Relaxed structures from a DFT study of Zn at the Σ5 (310)[001] symmetric tilt grain boundary in fcc Cu

They can include metastable forms and reference structures, such as a clean host or a free molecule. Learned potentials proposed many of the starting structures, and made any amorphous part.

A periodic cell (Cu159Zn), relaxed in r2SCAN with the first 24 atoms held:
160
Lattice="7.1513 5.6536 0 -7.1513 5.6536 0 0 0 23.2678" pbc="T T T"
Cu 0.894 0.896 0
Cu -4.469 4.713 0
Cu -0.894 4.713 0
Cu 2.682 4.714 0
Cu -2.682 6.549 0
Cu 0.894 6.549 0
Cu 4.47 6.549 0
Cu -0.894 10.367 0
Cu -2.681 3.13 1.147
Cu 0.894 3.131 1.147
Cu -2.682 8.784 1.147
Cu 0.894 8.784 1.147
Cu -0.894 1.404 1.563
Cu -4.469 7.059 1.563
Cu -0.894 7.058 1.563
Cu 2.682 7.058 1.563
Cu -0.894 1.404 21.704
Cu -4.469 7.059 21.704
Cu -0.894 7.058 21.704
Cu 2.682 7.058 21.704
Cu -2.681 3.13 22.12
Cu 0.894 3.131 22.12
Cu -2.682 8.784 22.12
Cu 0.894 8.784 22.12
Cu -6.256 5.357 2.097
Cu -2.682 5.357 2.099
Cu 0.894 5.357 2.098
Cu 4.47 5.357 2.096
Cu -4.468 3.696 2.705
Cu -0.894 3.696 2.705
Cu 2.682 3.697 2.704
Cu -0.893 9.35 2.704
Cu 0.894 1.956 3.288
Cu -2.681 7.61 3.288
Cu 0.895 7.609 3.288
Cu 4.47 7.609 3.289
Cu -4.468 5.934 3.827
Cu -0.892 5.934 3.827
Cu 2.683 5.934 3.826
Cu 6.259 5.933 3.826
Cu -2.68 4.241 4.389
Cu 0.894 4.242 4.387
Cu 4.471 4.244 4.383
Cu 0.896 9.896 4.387
Cu -0.891 2.543 4.971
Cu 2.683 2.545 4.969
Cu -0.89 8.199 4.968
Cu 2.684 8.196 4.97
Cu 0.894 0.843 5.534
Cu -2.68 6.497 5.534
Cu 0.897 6.497 5.534
Cu 4.471 6.495 5.535
Cu -4.467 4.808 6.09
Cu -0.89 4.809 6.09
Cu 2.684 4.811 6.09
Cu -0.89 10.465 6.09
Cu -2.679 8.772 6.646
Cu -2.679 3.106 6.657
Cu 0.897 3.112 6.655
Cu 0.896 8.766 6.654
Cu -0.891 1.413 7.238
Cu -4.472 7.065 7.232
Cu -0.885 7.066 7.232
Cu 2.686 7.067 7.238
Cu -6.254 5.377 7.799
Cu -2.678 5.365 7.797
Cu 0.897 5.377 7.799
Cu 4.473 5.378 7.805
Cu -4.467 3.7 8.34
Cu -0.889 3.7 8.341
Cu 2.679 3.709 8.343
Cu -0.884 9.363 8.343
Cu 0.892 1.963 8.922
Zn -2.678 7.611 8.948
Cu 0.903 7.619 8.921
Cu 4.473 7.616 8.929
Cu -4.483 5.949 9.537
Cu -0.871 5.95 9.538
Cu 2.682 5.959 9.535
Cu 6.264 5.959 9.535
Cu -2.678 4.257 10.068
Cu 0.897 4.256 10.069
Cu 4.473 4.27 10.084
Cu 0.899 9.912 10.071
Cu -0.888 2.531 10.49
Cu 2.662 2.532 10.501
Cu -0.866 8.187 10.501
Cu 2.684 8.185 10.49
Cu 0.902 0.952 11.646
Cu -4.463 4.765 11.638
Cu -0.89 4.764 11.638
Cu 2.68 4.771 11.638
Cu 0.894 6.604 11.645
Cu 4.472 6.607 11.636
Cu -0.884 10.427 11.638
Cu -2.677 6.605 11.69
Cu -0.887 2.528 12.785
Cu 2.688 2.537 12.793
Cu -0.888 8.191 12.793
Cu 2.687 8.183 12.785
Cu -2.676 4.254 13.203
Cu 0.897 4.256 13.205
Cu 4.475 4.261 13.198
Cu 0.901 9.911 13.204
Cu -4.464 5.958 13.739
Cu -0.891 5.958 13.738
Cu 2.684 5.957 13.74
Cu 6.263 5.956 13.741
Cu 0.899 1.964 14.346
Cu -2.676 7.621 14.347
Cu 0.9 7.618 14.345
Cu 4.475 7.617 14.343
Cu -4.465 3.704 14.929
Cu -0.891 3.703 14.929
Cu 2.686 3.706 14.933
Cu -0.89 9.36 14.933
Cu -6.252 5.381 15.467
Cu -2.678 5.38 15.467
Cu 0.896 5.38 15.467
Cu 4.474 5.38 15.466
Cu -0.89 1.417 16.03
Cu -4.466 7.072 16.031
Cu -0.89 7.071 16.03
Cu 2.686 7.07 16.03
Cu -2.678 3.116 16.61
Cu 0.897 3.116 16.611
Cu -2.678 8.77 16.612
Cu 0.898 8.77 16.611
Cu -4.467 4.815 17.177
Cu -0.892 4.815 17.177
Cu 2.684 4.816 17.178
Cu -0.891 10.47 17.178
Cu 0.897 0.848 17.73
Cu -2.679 6.502 17.73
Cu 0.897 6.501 17.73
Cu 4.473 6.501 17.73
Cu -0.892 2.547 18.297
Cu 2.683 2.547 18.298
Cu -0.892 8.201 18.298
Cu 2.684 8.2 18.297
Cu -2.681 4.245 18.878
Cu 0.895 4.246 18.878
Cu 4.471 4.246 18.878
Cu 0.896 9.899 18.878
Cu -4.468 5.936 19.441
Cu -0.893 5.936 19.44
Cu 2.683 5.936 19.441
Cu 6.259 5.936 19.441
Cu 0.895 1.958 19.978
Cu -2.68 7.612 19.977
Cu 0.895 7.612 19.977
Cu 4.471 7.612 19.977
Cu -4.469 3.698 20.564
Cu -0.894 3.698 20.563
Cu 2.682 3.698 20.564
Cu -0.894 9.351 20.564
Cu -6.256 5.358 21.169
Cu -2.681 5.358 21.168
Cu 0.895 5.359 21.168
Cu 4.471 5.358 21.169

A slab (Cu159Zn), relaxed in r2SCAN with the first 24 atoms held:
160
Lattice="7.1513 5.6536 0 -7.1513 5.6536 0 0 0 35.08" pbc="T T F"
Cu -0.896 1.426 16.55
Cu -4.472 7.081 16.55
Cu -0.896 7.08 16.55
Cu 2.679 7.08 16.55
Cu -2.684 3.153 16.962
Cu 0.891 3.153 16.962
Cu -2.684 8.807 16.962
Cu 0.891 8.807 16.962
Cu 0.891 0.918 18.105
Cu -4.472 4.739 18.09
Cu -0.896 4.739 18.09
Cu 2.679 4.74 18.09
Cu -2.684 6.572 18.105
Cu 0.891 6.572 18.105
Cu 4.467 6.572 18.105
Cu -0.896 10.393 18.09
Cu -2.684 3.146 19.253
Cu 0.891 3.147 19.253
Cu -2.684 8.8 19.253
Cu 0.891 8.8 19.253
Cu -0.896 1.416 19.671
Cu -4.472 7.071 19.671
Cu -0.896 7.07 19.671
Cu 2.679 7.07 19.671
Cu -4.465 4.875 6.498
Cu -0.889 4.875 6.497
Cu 2.687 4.875 6.499
Cu -0.889 10.528 6.498
Cu 0.899 0.875 7.001
Cu -2.677 6.528 7.001
Cu 0.899 6.528 7.001
Cu 4.475 6.528 7.002
Cu -0.889 2.561 7.478
Cu 2.687 2.561 7.478
Cu -0.889 8.215 7.478
Cu 2.687 8.215 7.478
Cu -2.677 4.228 8.013
Cu 0.899 4.227 8.012
Cu 4.475 4.227 8.013
Cu 0.899 9.881 8.013
Cu -4.465 5.982 8.636
Cu -0.89 5.982 8.636
Cu 2.686 5.982 8.637
Cu 6.262 5.982 8.636
Cu 0.897 2.029 9.194
Cu -2.678 7.682 9.194
Cu 0.898 7.682 9.194
Cu 4.473 7.682 9.194
Cu -4.466 3.71 9.751
Cu -0.891 3.711 9.751
Cu 2.685 3.71 9.751
Cu -0.891 9.364 9.751
Cu -6.255 5.393 10.313
Cu -2.679 5.394 10.313
Cu 0.896 5.394 10.312
Cu 4.473 5.393 10.313
Cu -0.891 1.437 10.885
Cu -4.467 7.091 10.885
Cu -0.891 7.091 10.884
Cu 2.684 7.091 10.885
Cu -2.68 3.133 11.455
Cu 0.896 3.133 11.454
Cu -2.68 8.787 11.454
Cu 0.896 8.787 11.454
Cu -4.467 4.828 12.017
Cu -0.892 4.828 12.018
Cu 2.684 4.828 12.017
Cu -0.892 10.481 12.018
Cu 0.895 0.863 12.578
Cu -2.68 6.517 12.579
Cu 0.895 6.517 12.579
Cu 4.471 6.517 12.578
Cu -0.893 2.563 13.145
Cu 2.683 2.563 13.145
Cu -0.893 8.217 13.145
Cu 2.683 8.217 13.146
Cu -2.682 4.262 13.719
Cu 0.894 4.262 13.719
Cu 4.469 4.262 13.718
Cu 0.894 9.915 13.718
Cu -4.471 5.955 14.284
Cu -0.895 5.955 14.285
Cu 2.68 5.955 14.284
Cu 6.256 5.955 14.285
Cu 0.892 1.978 14.824
Cu -2.683 7.631 14.825
Cu 0.892 7.631 14.825
Cu 4.468 7.631 14.824
Cu -4.472 3.718 15.404
Cu -0.896 3.718 15.403
Cu 2.68 3.718 15.404
Cu -0.896 9.372 15.404
Cu -6.259 5.379 16.005
Cu -2.684 5.38 16.006
Cu 0.892 5.379 16.006
Cu 4.468 5.38 16.006
Cu -6.26 5.373 20.201
Cu -2.685 5.373 20.2
Cu 0.891 5.373 20.2
Cu 4.466 5.372 20.202
Cu -4.473 3.712 20.802
Cu -0.897 3.713 20.8
Cu 2.68 3.712 20.802
Cu -0.897 9.367 20.8
Cu 0.893 1.97 21.394
Cu -2.684 7.623 21.391
Cu 0.892 7.624 21.391
Cu 4.467 7.624 21.394
Cu -4.47 5.945 21.93
Cu -0.895 5.944 21.932
Cu 2.681 5.945 21.93
Cu 6.257 5.947 21.926
Cu -2.682 4.255 22.487
Cu 0.894 4.255 22.486
Cu 4.47 4.254 22.491
Cu 0.893 9.908 22.491
Cu -0.894 2.561 23.065
Cu 2.684 2.559 23.068
Cu -0.894 8.214 23.064
Cu 2.679 8.213 23.068
Cu 0.894 0.859 23.636
Cu -2.681 6.513 23.634
Cu 0.893 6.513 23.634
Cu 4.469 6.513 23.635
Cu -4.47 4.822 24.193
Cu -0.895 4.821 24.195
Cu 2.681 4.822 24.194
Cu -0.894 10.48 24.186
Cu -2.684 3.126 24.761
Cu 0.895 3.126 24.761
Cu -2.68 8.779 24.77
Cu 0.892 8.779 24.77
Cu -0.894 1.441 25.328
Cu -4.47 7.093 25.331
Cu -0.893 7.095 25.334
Cu 2.683 7.092 25.331
Cu -6.256 5.413 25.892
Cu -2.683 5.41 25.889
Cu 0.895 5.41 25.889
Cu 4.468 5.412 25.892
Cu -4.47 3.713 26.441
Cu -0.893 3.709 26.439
Cu 2.685 3.713 26.441
Cu -0.892 9.379 26.432
Cu 0.897 1.959 27.066
Cu -2.682 7.609 27.073
Cu 0.899 7.609 27.073
Cu 4.471 7.612 27.066
Cu -4.467 5.947 27.605
Cu -0.892 5.934 27.603
Cu 2.682 5.947 27.605
Cu 6.259 5.952 27.605
Cu -2.681 4.257 28.077
Cu 0.898 4.258 28.077
Cu 4.467 4.265 28.082
Cu 0.901 9.918 28.083
Cu -0.892 2.608 28.58
Cu 2.68 2.607 28.583
Zn -0.892 8.249 28.646
Cu 2.686 8.26 28.583

A slab (Cu160Zn), relaxed in r2SCAN with the first 24 atoms held:
161
Lattice="7.1513 5.6536 0 -7.1513 5.6536 0 0 0 35.08" pbc="T T F"
Cu -0.896 1.426 16.55
Cu -4.472 7.081 16.55
Cu -0.896 7.08 16.55
Cu 2.679 7.08 16.55
Cu -2.684 3.153 16.962
Cu 0.891 3.153 16.962
Cu -2.684 8.807 16.962
Cu 0.891 8.807 16.962
Cu 0.891 0.918 18.105
Cu -4.472 4.739 18.09
Cu -0.896 4.739 18.09
Cu 2.679 4.74 18.09
Cu -2.684 6.572 18.105
Cu 0.891 6.572 18.105
Cu 4.467 6.572 18.105
Cu -0.896 10.393 18.09
Cu -2.684 3.146 19.253
Cu 0.891 3.147 19.253
Cu -2.684 8.8 19.253
Cu 0.891 8.8 19.253
Cu -0.896 1.416 19.671
Cu -4.472 7.071 19.671
Cu -0.896 7.07 19.671
Cu 2.679 7.07 19.671
Cu -4.465 4.874 6.498
Cu -0.889 4.876 6.497
Cu 2.686 4.875 6.496
Cu -0.889 10.527 6.497
Cu 0.899 0.874 7.001
Cu -2.677 6.528 7.001
Cu 0.899 6.528 7.001
Cu 4.475 6.527 7.001
Cu -0.889 2.561 7.477
Cu 2.686 2.561 7.477
Cu -0.889 8.214 7.478
Cu 2.687 8.214 7.478
Cu -2.676 4.228 8.012
Cu 0.899 4.228 8.012
Cu 4.474 4.227 8.011
Cu 0.899 9.881 8.013
Cu -4.466 5.982 8.636
Cu -0.89 5.982 8.636
Cu 2.686 5.981 8.635
Cu 6.262 5.982 8.636
Cu 0.898 2.029 9.193
Cu -2.678 7.682 9.194
Cu 0.897 7.681 9.194
Cu 4.473 7.682 9.194
Cu -4.466 3.71 9.75
Cu -0.891 3.71 9.75
Cu 2.684 3.71 9.75
Cu -0.891 9.364 9.75
Cu -6.255 5.393 10.313
Cu -2.679 5.393 10.312
Cu 0.897 5.393 10.311
Cu 4.472 5.393 10.312
Cu -0.891 1.437 10.885
Cu -4.467 7.091 10.885
Cu -0.892 7.09 10.884
Cu 2.685 7.09 10.884
Cu -2.679 3.133 11.454
Cu 0.896 3.133 11.454
Cu -2.68 8.787 11.455
Cu 0.896 8.786 11.454
Cu -4.467 4.827 12.017
Cu -0.892 4.827 12.017
Cu 2.684 4.827 12.017
Cu -0.892 10.481 12.017
Cu 0.895 0.863 12.579
Cu -2.68 6.516 12.578
Cu 0.895 6.516 12.577
Cu 4.471 6.516 12.578
Cu -0.893 2.563 13.146
Cu 2.683 2.563 13.146
Cu -0.893 8.216 13.145
Cu 2.683 8.216 13.144
Cu -2.682 4.261 13.72
Cu 0.893 4.261 13.719
Cu 4.469 4.261 13.719
Cu 0.894 9.915 13.718
Cu -4.471 5.954 14.285
Cu -0.895 5.954 14.285
Cu 2.68 5.954 14.284
Cu 6.256 5.954 14.284
Cu 0.893 1.977 14.825
Cu -2.683 7.63 14.825
Cu 0.892 7.63 14.824
Cu 4.467 7.63 14.824
Cu -4.472 3.717 15.404
Cu -0.896 3.717 15.404
Cu 2.679 3.718 15.405
Cu -0.896 9.371 15.403
Cu -6.259 5.379 16.005
Cu -2.684 5.379 16.007
Cu 0.893 5.379 16.006
Cu 4.468 5.379 16.007
Cu -6.26 5.373 20.203
Cu -2.685 5.372 20.199
Cu 0.891 5.374 20.201
Cu 4.466 5.372 20.199
Cu -4.474 3.711 20.804
Cu -0.897 3.71 20.804
Cu 2.68 3.711 20.802
Cu -0.896 9.365 20.803
Cu 0.892 1.97 21.388
Cu -2.684 7.623 21.393
Cu 0.892 7.624 21.393
Cu 4.467 7.623 21.393
Cu -4.47 5.944 21.932
Cu -0.896 5.945 21.931
Cu 2.682 5.945 21.93
Cu 6.255 5.944 21.931
Cu -2.682 4.254 22.485
Cu 0.893 4.256 22.482
Cu 4.47 4.254 22.486
Cu 0.893 9.908 22.493
Cu -0.895 2.556 23.069
Cu 2.683 2.558 23.068
Cu -0.892 8.212 23.068
Cu 2.68 8.212 23.068
Cu 0.894 0.858 23.629
Cu -2.682 6.512 23.637
Cu 0.894 6.512 23.639
Cu 4.47 6.511 23.639
Cu -4.468 4.818 24.196
Cu -0.894 4.822 24.189
Cu 2.682 4.822 24.19
Cu -0.896 10.471 24.196
Cu 0.894 3.134 24.748
Cu -2.683 3.124 24.761
Cu -2.682 8.779 24.759
Cu 0.893 8.777 24.769
Cu -0.897 1.432 25.338
Cu -4.465 7.086 25.337
Cu -0.894 7.091 25.334
Cu 2.682 7.09 25.333
Cu -6.258 5.4 25.883
Cu -2.68 5.405 25.893
Cu 0.894 5.41 25.897
Cu 4.467 5.406 25.894
Cu -4.47 3.71 26.446
Cu -0.897 3.719 26.443
Cu 2.687 3.719 26.442
Cu -0.892 9.363 26.448
Cu 0.896 2.01 26.987
Cu -2.679 7.617 27.061
Cu 0.895 7.617 27.074
Cu 4.472 7.617 27.061
Cu -4.423 5.923 27.632
Cu -0.896 5.95 27.609
Cu 6.214 5.922 27.632
Cu 2.688 5.95 27.61
Cu -2.658 4.242 28.09
Cu 4.449 4.241 28.091
Cu 0.896 4.274 28.096
Cu 0.896 9.912 28.133
Cu -0.881 2.578 28.604
Cu 2.673 2.575 28.603
Cu -0.901 8.259 28.589
Cu 2.691 8.261 28.587
Zn 0.894 0.884 29.172

A slab (Cu159Zn), relaxed in r2SCAN with the first 24 atoms held:
160
Lattice="7.1513 5.6536 0 -7.1513 5.6536 0 0 0 35.08" pbc="T T F"
Cu -0.896 1.426 16.55
Cu -4.472 7.081 16.55
Cu -0.896 7.08 16.55
Cu 2.679 7.08 16.55
Cu -2.684 3.153 16.962
Cu 0.891 3.153 16.962
Cu -2.684 8.807 16.962
Cu 0.891 8.807 16.962
Cu 0.891 0.918 18.105
Cu -4.472 4.739 18.09
Cu -0.896 4.739 18.09
Cu 2.679 4.74 18.09
Cu -2.684 6.572 18.105
Cu 0.891 6.572 18.105
Cu 4.467 6.572 18.105
Cu -0.896 10.393 18.09
Cu -2.684 3.146 19.253
Cu 0.891 3.147 19.253
Cu -2.684 8.8 19.253
Cu 0.891 8.8 19.253
Cu -0.896 1.416 19.671
Cu -4.472 7.071 19.671
Cu -0.896 7.07 19.671
Cu 2.679 7.07 19.671
Cu -4.479 4.861 6.499
Cu -0.877 4.863 6.499
Cu 2.681 4.883 6.496
Cu -0.884 10.536 6.495
Zn -2.678 6.555 6.897
Cu 0.899 0.879 6.997
Cu 0.897 6.533 6.997
Cu 4.475 6.534 7
Cu -0.884 2.559 7.479
Cu 2.679 2.574 7.478
Cu -0.883 8.227 7.477
Cu 2.681 8.212 7.479
Cu -2.678 4.216 8.004
Cu 0.901 4.231 8.019
Cu 4.474 4.236 8.01
Cu 0.895 9.884 8.02
Cu -4.47 5.985 8.634
Cu -0.887 5.986 8.635
Cu 2.683 5.983 8.637
Cu 6.262 5.983 8.637
Cu 0.897 2.029 9.196
Cu -2.679 7.685 9.19
Cu 0.896 7.682 9.196
Cu 4.472 7.678 9.195
Cu -4.467 3.712 9.747
Cu -0.892 3.712 9.746
Cu 2.687 3.712 9.754
Cu -0.894 9.365 9.754
Cu -6.257 5.393 10.315
Cu -2.679 5.394 10.3
Cu 0.897 5.393 10.315
Cu 4.473 5.393 10.313
Cu -0.891 1.438 10.883
Cu -4.466 7.092 10.882
Cu -0.892 7.092 10.882
Cu 2.685 7.092 10.884
Cu -2.68 3.134 11.453
Cu 0.895 3.135 11.454
Cu -2.68 8.787 11.458
Cu 0.897 8.788 11.454
Cu -4.466 4.829 12.016
Cu -0.895 4.829 12.016
Cu 2.684 4.83 12.019
Cu -0.892 10.483 12.019
Cu 0.896 0.864 12.578
Cu -2.681 6.516 12.575
Cu 0.894 6.518 12.578
Cu 4.471 6.518 12.579
Cu -0.893 2.564 13.145
Cu 2.682 2.564 13.144
Cu -0.893 8.217 13.144
Cu 2.682 8.217 13.145
Cu -2.683 4.262 13.719
Cu 0.892 4.262 13.718
Cu 4.469 4.262 13.72
Cu 0.894 9.916 13.718
Cu -4.471 5.956 14.284
Cu -0.896 5.955 14.284
Cu 2.68 5.955 14.284
Cu 6.256 5.955 14.284
Cu 0.892 1.978 14.824
Cu -2.684 7.631 14.822
Cu 0.892 7.631 14.824
Cu 4.467 7.632 14.824
Cu -4.472 3.719 15.403
Cu -0.896 3.718 15.403
Cu 2.679 3.719 15.403
Cu -0.896 9.372 15.403
Cu -6.259 5.379 16.006
Cu -2.683 5.38 16.006
Cu 0.892 5.379 16.006
Cu 4.468 5.38 16.005
Cu -6.26 5.373 20.199
Cu -2.685 5.373 20.198
Cu 0.891 5.373 20.2
Cu 4.467 5.373 20.2
Cu -4.472 3.712 20.801
Cu -0.897 3.712 20.801
Cu 2.68 3.713 20.801
Cu -0.896 9.366 20.801
Cu 0.893 1.969 21.392
Cu -2.683 7.623 21.392
Cu 0.892 7.623 21.392
Cu 4.468 7.623 21.392
Cu -4.47 5.944 21.931
Cu -0.894 5.944 21.931
Cu 2.682 5.944 21.931
Cu 6.257 5.944 21.931
Cu -2.682 4.255 22.487
Cu 0.894 4.255 22.487
Cu 4.47 4.255 22.487
Cu 0.894 9.909 22.487
Cu -0.894 2.56 23.066
Cu 2.682 2.56 23.066
Cu -0.894 8.214 23.066
Cu 2.682 8.214 23.066
Cu 0.894 0.859 23.636
Cu -2.682 6.513 23.636
Cu 0.894 6.513 23.636
Cu 4.469 6.513 23.636
Cu -4.47 4.822 24.195
Cu -0.895 4.821 24.195
Cu 2.681 4.822 24.195
Cu -0.895 10.476 24.195
Cu -2.682 3.127 24.761
Cu 0.894 3.127 24.761
Cu -2.682 8.78 24.761
Cu 0.894 8.78 24.761
Cu -0.894 1.441 25.331
Cu -4.469 7.094 25.331
Cu -0.894 7.094 25.331
Cu 2.682 7.095 25.331
Cu -6.257 5.412 25.891
Cu -2.682 5.412 25.891
Cu 0.894 5.412 25.891
Cu 4.47 5.412 25.891
Cu -4.468 3.712 26.441
Cu -0.893 3.712 26.441
Cu 2.684 3.712 26.441
Cu -0.892 9.366 26.441
Cu 0.896 1.957 27.065
Cu -2.679 7.611 27.065
Cu 0.897 7.611 27.065
Cu 4.472 7.611 27.065
Cu -4.468 5.944 27.605
Cu -0.892 5.944 27.605
Cu 2.684 5.944 27.604
Cu 6.259 5.944 27.605
Cu -2.679 4.256 28.078
Cu 0.897 4.256 28.077
Cu 4.472 4.256 28.078
Cu 0.896 9.91 28.078
Cu -0.892 2.603 28.579
Cu 2.684 2.603 28.578
Cu -0.892 8.257 28.579
Cu 2.684 8.257 28.579

A slab (Cu159Zn), relaxed in r2SCAN with the first 24 atoms held:
160
Lattice="7.1513 5.6536 0 -7.1513 5.6536 0 0 0 35.08" pbc="T T F"
Cu -0.896 1.426 16.55
Cu -4.472 7.081 16.55
Cu -0.896 7.08 16.55
Cu 2.679 7.08 16.55
Cu -2.684 3.153 16.962
Cu 0.891 3.153 16.962
Cu -2.684 8.807 16.962
Cu 0.891 8.807 16.962
Cu 0.891 0.918 18.105
Cu -4.472 4.739 18.09
Cu -0.896 4.739 18.09
Cu 2.679 4.74 18.09
Cu -2.684 6.572 18.105
Cu 0.891 6.572 18.105
Cu 4.467 6.572 18.105
Cu -0.896 10.393 18.09
Cu -2.684 3.146 19.253
Cu 0.891 3.147 19.253
Cu -2.684 8.8 19.253
Cu 0.891 8.8 19.253
Cu -0.896 1.416 19.671
Cu -4.472 7.071 19.671
Cu -0.896 7.07 19.671
Cu 2.679 7.07 19.671
Cu -4.465 4.874 6.498
Cu -0.889 4.874 6.498
Cu 2.686 4.874 6.498
Cu -0.889 10.528 6.498
Cu 0.899 0.874 7.001
Cu -2.677 6.527 7.001
Cu 0.899 6.528 7.001
Cu 4.474 6.527 7.001
Cu -0.889 2.561 7.478
Cu 2.686 2.561 7.478
Cu -0.889 8.214 7.477
Cu 2.686 8.214 7.478
Cu -2.677 4.227 8.013
Cu 0.898 4.227 8.013
Cu 4.474 4.227 8.013
Cu 0.899 9.881 8.012
Cu -4.466 5.982 8.636
Cu -0.89 5.982 8.636
Cu 2.686 5.982 8.636
Cu 6.261 5.982 8.636
Cu 0.897 2.028 9.194
Cu -2.678 7.682 9.194
Cu 0.897 7.682 9.193
Cu 4.473 7.682 9.194
Cu -4.467 3.71 9.751
Cu -0.891 3.71 9.751
Cu 2.684 3.71 9.751
Cu -0.891 9.364 9.751
Cu -6.255 5.393 10.312
Cu -2.679 5.393 10.312
Cu 0.896 5.393 10.312
Cu 4.472 5.393 10.312
Cu -0.891 1.436 10.884
Cu -4.467 7.09 10.884
Cu -0.891 7.09 10.884
Cu 2.684 7.09 10.884
Cu -2.68 3.133 11.454
Cu 0.896 3.133 11.454
Cu -2.68 8.786 11.454
Cu 0.896 8.786 11.454
Cu -4.468 4.827 12.018
Cu -0.892 4.827 12.018
Cu 2.684 4.827 12.017
Cu -0.892 10.481 12.017
Cu 0.895 0.863 12.579
Cu -2.68 6.516 12.579
Cu 0.895 6.516 12.579
Cu 4.471 6.516 12.579
Cu -0.893 2.562 13.145
Cu 2.683 2.563 13.145
Cu -0.893 8.216 13.145
Cu 2.683 8.216 13.145
Cu -2.682 4.261 13.719
Cu 0.894 4.261 13.718
Cu 4.469 4.261 13.719
Cu 0.893 9.915 13.718
Cu -4.471 5.954 14.285
Cu -0.895 5.954 14.285
Cu 2.68 5.954 14.285
Cu 6.256 5.954 14.285
Cu 0.892 1.977 14.824
Cu -2.683 7.631 14.825
Cu 0.892 7.631 14.825
Cu 4.468 7.631 14.825
Cu -4.472 3.717 15.404
Cu -0.896 3.718 15.404
Cu 2.679 3.718 15.404
Cu -0.896 9.371 15.403
Cu -6.259 5.379 16.005
Cu -2.684 5.379 16.006
Cu 0.892 5.379 16.006
Cu 4.468 5.379 16.006
Cu -6.259 5.373 20.2
Cu -2.685 5.373 20.2
Cu 0.89 5.373 20.2
Cu 4.465 5.373 20.2
Cu -4.472 3.713 20.801
Cu -0.897 3.712 20.802
Cu 2.678 3.713 20.801
Cu -0.897 9.369 20.797
Cu 0.892 1.97 21.392
Cu -2.684 7.624 21.392
Cu 0.892 7.623 21.392
Cu 4.467 7.623 21.392
Cu -4.469 5.944 21.931
Cu -0.895 5.943 21.932
Cu 2.68 5.944 21.931
Cu 6.257 5.945 21.929
Cu -2.681 4.253 22.489
Cu 0.892 4.254 22.489
Cu 4.469 4.255 22.486
Cu 0.894 9.909 22.486
Cu -0.894 2.558 23.068
Cu 2.682 2.559 23.066
Cu -0.894 8.217 23.058
Cu 2.682 8.213 23.066
Cu 0.896 0.86 23.636
Cu -2.68 6.511 23.634
Cu 0.892 6.511 23.634
Cu 4.468 6.513 23.635
Cu -4.47 4.819 24.192
Cu -0.895 4.818 24.201
Cu 2.681 4.819 24.193
Cu -0.894 10.478 24.19
Cu -2.682 3.123 24.767
Cu 0.893 3.123 24.767
Cu -2.68 8.779 24.761
Cu 0.891 8.78 24.761
Cu -0.894 1.435 25.334
Cu -4.462 7.093 25.33
Cu -0.894 7.097 25.323
Cu 2.675 7.093 25.33
Cu -6.252 5.412 25.887
Cu -2.679 5.409 25.892
Cu 0.891 5.41 25.892
Cu 4.463 5.412 25.887
Cu -4.469 3.708 26.44
Cu -0.893 3.703 26.449
Cu 2.683 3.708 26.439
Cu -0.893 9.38 26.436
Cu 0.902 1.946 27.07
Cu -2.667 7.624 27.069
Cu 0.884 7.625 27.068
Cu 4.465 7.599 27.07
Cu -4.452 5.948 27.602
Cu 2.666 5.948 27.601
Cu 6.259 5.941 27.608
Zn -0.892 5.948 27.717
Cu -2.695 4.23 28.083
Cu 0.91 4.231 28.082
Cu 4.455 4.277 28.078
Cu 0.912 9.931 28.078
Cu -0.892 2.594 28.584
Cu 2.696 2.596 28.583
Cu 2.67 8.248 28.584
Cu -0.892 8.32 28.595
